Relaxed structures: R-3c TeO3(01-12) on P63mc GaN(10-10)

2 cells of TeO3(01-12) on 3 of GaN(10-10), with [01-1-1] along [0001]; the film is strained by +0.0% and −2.2% in the plane and −0.9% along its normal. The learned potential PET-MAD placed the film on the substrate, for up to three pairs of terminations. DFT then relaxed up to 6 Å on each side of the interface, with the rest of the substrate held and the rest of the film rigid, and the same atoms of each slab alone.

The interface (42 Ga, 42 N, 72 O and 24 Te atoms), relaxed in r2SCAN+rVV10:
180
Lattice="0 5.1828 0 -9.5471 0 0 0 0 53.76" pbc="T T F"
N -6.364 3.224 6.966
N -3.182 3.224 6.966
N 0.001 3.224 6.966
Ga -6.366 5.015 7.229
Ga -3.183 5.015 7.229
Ga -0.001 5.015 7.229
N -7.957 0.658 7.844
N -4.774 0.658 7.844
N -1.592 0.658 7.844
Ga -7.954 2.605 7.77
Ga -4.772 2.605 7.77
Ga -1.59 2.605 7.77
N -7.955 3.223 9.69
N -4.773 3.223 9.69
N -1.59 3.223 9.69
Ga -7.957 5.163 9.744
Ga -4.774 5.163 9.744
Ga -1.592 5.163 9.744
N -6.367 0.646 10.608
N -3.184 0.646 10.608
N -0.002 0.646 10.608
Ga -9.546 2.606 10.598
Ga -6.364 2.606 10.598
Ga -3.181 2.606 10.598
Ga -6.365 0 12.447
Ga -3.182 0 12.447
Ga 0 0 12.447
N -6.365 3.23 12.447
N -3.182 3.23 12.447
N 0 3.23 12.447
N -7.956 0.639 13.365
N -4.774 0.639 13.365
N -1.591 0.639 13.365
Ga -7.956 2.591 13.365
Ga -4.774 2.591 13.365
Ga -1.591 2.591 13.365
Ga -7.956 0 15.203
Ga -4.774 0 15.203
Ga -1.591 0 15.203
N -7.956 3.23 15.203
N -4.774 3.23 15.203
N -1.591 3.23 15.203
N -6.365 0.639 16.121
N -3.182 0.639 16.121
N 0 0.639 16.121
Ga -6.365 2.591 16.121
Ga -3.182 2.591 16.121
Ga 0 2.591 16.121
Ga -6.365 0 17.959
Ga -3.182 0 17.959
Ga 0 0 17.959
N -6.365 3.23 17.959
N -3.182 3.23 17.959
N 0 3.23 17.959
N -7.956 0.639 18.878
N -4.774 0.639 18.878
N -1.591 0.639 18.878
Ga -7.956 2.591 18.878
Ga -4.774 2.591 18.878
Ga -1.591 2.591 18.878
Ga -4.789 0.002 20.733
Ga -1.596 0.008 20.723
N -7.923 3.236 20.736
N -4.804 3.245 20.667
N -1.58 3.245 20.673
Ga -7.909 0.013 20.751
Ga -3.198 2.586 21.505
N -9.528 0.655 21.589
N -3.206 0.652 21.621
Ga -0.006 2.604 21.599
Ga -6.322 2.605 21.672
N -6.327 0.645 21.762
N -3.24 3.283 23.233
N -0.038 3.273 23.422
Ga -9.538 0.021 23.469
Ga -3.172 0.001 23.521
N -6.261 3.256 23.531
Ga -6.321 0.011 23.725
N -1.578 0.734 24.143
Ga -7.958 2.577 24.207
Ga -1.673 2.596 24.213
N -7.988 0.705 24.323
Ga -4.639 2.6 24.393
N -4.653 0.679 24.7
O -3.009 3.113 25.557
O -8.117 3.392 25.801
O -5.645 2.399 26.543
O -0.836 2.338 26.675
O -6.342 4.939 26.682
O -1.484 4.891 26.685
Te -4.773 0.734 27.114
Te -9.421 0.701 27.229
Te -2.355 3.315 27.308
Te -7.186 3.345 27.376
O -3.207 1.641 27.735
O -3.96 4.29 27.703
O -7.86 1.675 27.922
O -8.663 4.305 28.07
O -5.421 0.947 28.944
O -0.649 0.962 28.991
O -1.634 3.505 29.048
O -6.318 3.527 29.059
O -3.16 0.123 30.232
O -3.878 2.725 30.232
O -7.894 0.161 30.306
O -8.658 2.742 30.263
Te -9.485 1.101 30.772
Te -4.719 1.097 30.75
Te -7.101 3.693 30.808
Te -2.334 3.69 30.812
O -6.291 2.045 31.32
O -1.517 2.045 31.32
O -5.521 4.638 31.32
O -0.747 4.638 31.32
O -8.717 1.243 32.551
O -3.943 1.243 32.551
O -7.868 3.834 32.55
O -3.095 3.834 32.55
O -6.29 0.439 33.778
O -1.516 0.439 33.778
O -5.521 3.029 33.779
O -0.748 3.029 33.779
Te -9.487 1.387 34.308
Te -4.713 1.387 34.308
Te -7.097 3.979 34.307
Te -2.324 3.979 34.307
O -7.908 2.337 34.834
O -3.134 2.337 34.834
O -8.677 4.926 34.835
O -3.904 4.926 34.835
O -5.481 1.532 36.065
O -0.708 1.532 36.065
O -6.33 4.124 36.065
O -1.556 4.124 36.065
O -7.908 0.727 37.294
O -3.135 0.727 37.294
O -8.677 3.32 37.292
O -3.903 3.32 37.292
Te -9.484 1.677 37.822
Te -4.71 1.677 37.822
Te -7.1 4.268 37.823
Te -2.326 4.268 37.823
O -5.521 0.035 38.349
O -0.747 0.035 38.349
O -6.291 2.624 38.35
O -1.517 2.624 38.35
O -8.717 1.823 39.58
O -3.943 1.823 39.58
O -7.868 4.413 39.579
O -3.095 4.413 39.579
O -6.29 1.018 40.807
O -1.516 1.018 40.807
O -5.521 3.608 40.808
O -0.748 3.608 40.808
Te -7.105 4.546 41.304
Te -2.331 4.546 41.304
Te -9.485 1.962 41.392
Te -4.712 1.962 41.392
O -8.651 0.314 41.915
O -3.877 0.314 41.915
O -7.912 2.928 41.935
O -3.138 2.928 41.935
O -6.285 4.711 43.043
O -1.511 4.711 43.043
O -5.415 2.129 43.221
O -0.641 2.129 43.221
O -7.968 1.308 44.331
O -3.194 1.308 44.331
O -8.724 4.007 44.44
O -3.951 4.007 44.44
Te -7.064 4.875 44.724
Te -2.291 4.875 44.724
Te -9.482 2.297 45.088
Te -4.709 2.297 45.088
O -6.375 3.286 45.5
O -1.601 3.286 45.5
O -5.697 0.658 45.615
O -0.923 0.658 45.615
O -8.835 2.376 46.764
O -4.061 2.376 46.764

The strained slab of R-3c TeO3(01-12) alone (72 O and 24 Te atoms), relaxed in r2SCAN+rVV10:
96
Lattice="0 5.1828 0 -9.5471 0 0 0 0 34.56" pbc="T T F"
O -7.725 3.283 6.614
O -2.952 3.283 6.614
O -6.064 5.007 7.77
O -1.29 5.007 7.77
O -5.402 2.376 7.897
O -0.628 2.377 7.896
Te -7.067 3.367 8.259
Te -2.294 3.366 8.259
Te -9.473 0.791 8.627
Te -4.699 0.791 8.627
O -7.832 1.665 8.924
O -3.058 1.665 8.925
O -8.565 4.379 9.021
O -3.791 4.378 9.022
O -6.38 3.531 10.144
O -1.607 3.53 10.144
O -5.466 0.945 10.309
O -0.692 0.946 10.309
O -8.636 2.724 11.441
O -3.862 2.724 11.441
O -7.909 0.157 11.462
O -3.136 0.157 11.462
Te -7.066 3.698 11.948
Te -2.292 3.697 11.948
Te -9.451 1.112 12.043
Te -4.678 1.112 12.043
O -6.26 2.054 12.532
O -1.487 2.054 12.532
O -5.491 4.648 12.531
O -0.717 4.648 12.531
O -8.686 1.253 13.762
O -3.913 1.253 13.762
O -7.838 3.843 13.762
O -3.064 3.843 13.762
O -6.26 0.448 14.989
O -1.486 0.448 14.989
O -5.491 3.038 14.991
O -0.718 3.038 14.991
Te -9.456 1.396 15.52
Te -4.683 1.396 15.52
Te -7.067 3.988 15.519
Te -2.293 3.988 15.519
O -7.877 2.346 16.046
O -3.104 2.346 16.046
O -8.647 4.935 16.046
O -3.873 4.935 16.046
O -5.451 1.541 17.276
O -0.677 1.541 17.276
O -6.299 4.134 17.276
O -1.526 4.134 17.276
O -7.878 0.736 18.505
O -3.104 0.736 18.505
O -8.646 3.329 18.504
O -3.873 3.329 18.504
Te -9.454 1.687 19.033
Te -4.68 1.687 19.033
Te -7.069 4.277 19.034
Te -2.296 4.277 19.034
O -5.491 0.044 19.56
O -0.717 0.044 19.56
O -6.26 2.634 19.561
O -1.487 2.634 19.561
O -8.686 1.832 20.791
O -3.913 1.832 20.791
O -7.838 4.422 20.791
O -3.064 4.422 20.791
O -6.26 1.027 22.018
O -1.486 1.027 22.018
O -5.491 3.617 22.02
O -0.718 3.617 22.02
Te -7.074 4.556 22.515
Te -2.301 4.556 22.515
Te -9.455 1.971 22.603
Te -4.681 1.971 22.603
O -8.62 0.323 23.126
O -3.847 0.323 23.126
O -7.882 2.937 23.146
O -3.108 2.937 23.146
O -6.254 4.72 24.255
O -1.481 4.72 24.255
O -5.385 2.139 24.433
O -0.611 2.139 24.433
O -7.938 1.317 25.543
O -3.164 1.317 25.543
O -8.694 4.016 25.651
O -3.92 4.016 25.651
Te -7.034 4.885 25.936
Te -2.26 4.885 25.936
Te -9.452 2.307 26.299
Te -4.678 2.307 26.299
O -6.345 3.295 26.711
O -1.571 3.295 26.711
O -5.666 0.667 26.827
O -0.893 0.667 26.827
O -8.804 2.386 27.975
O -4.031 2.386 27.975
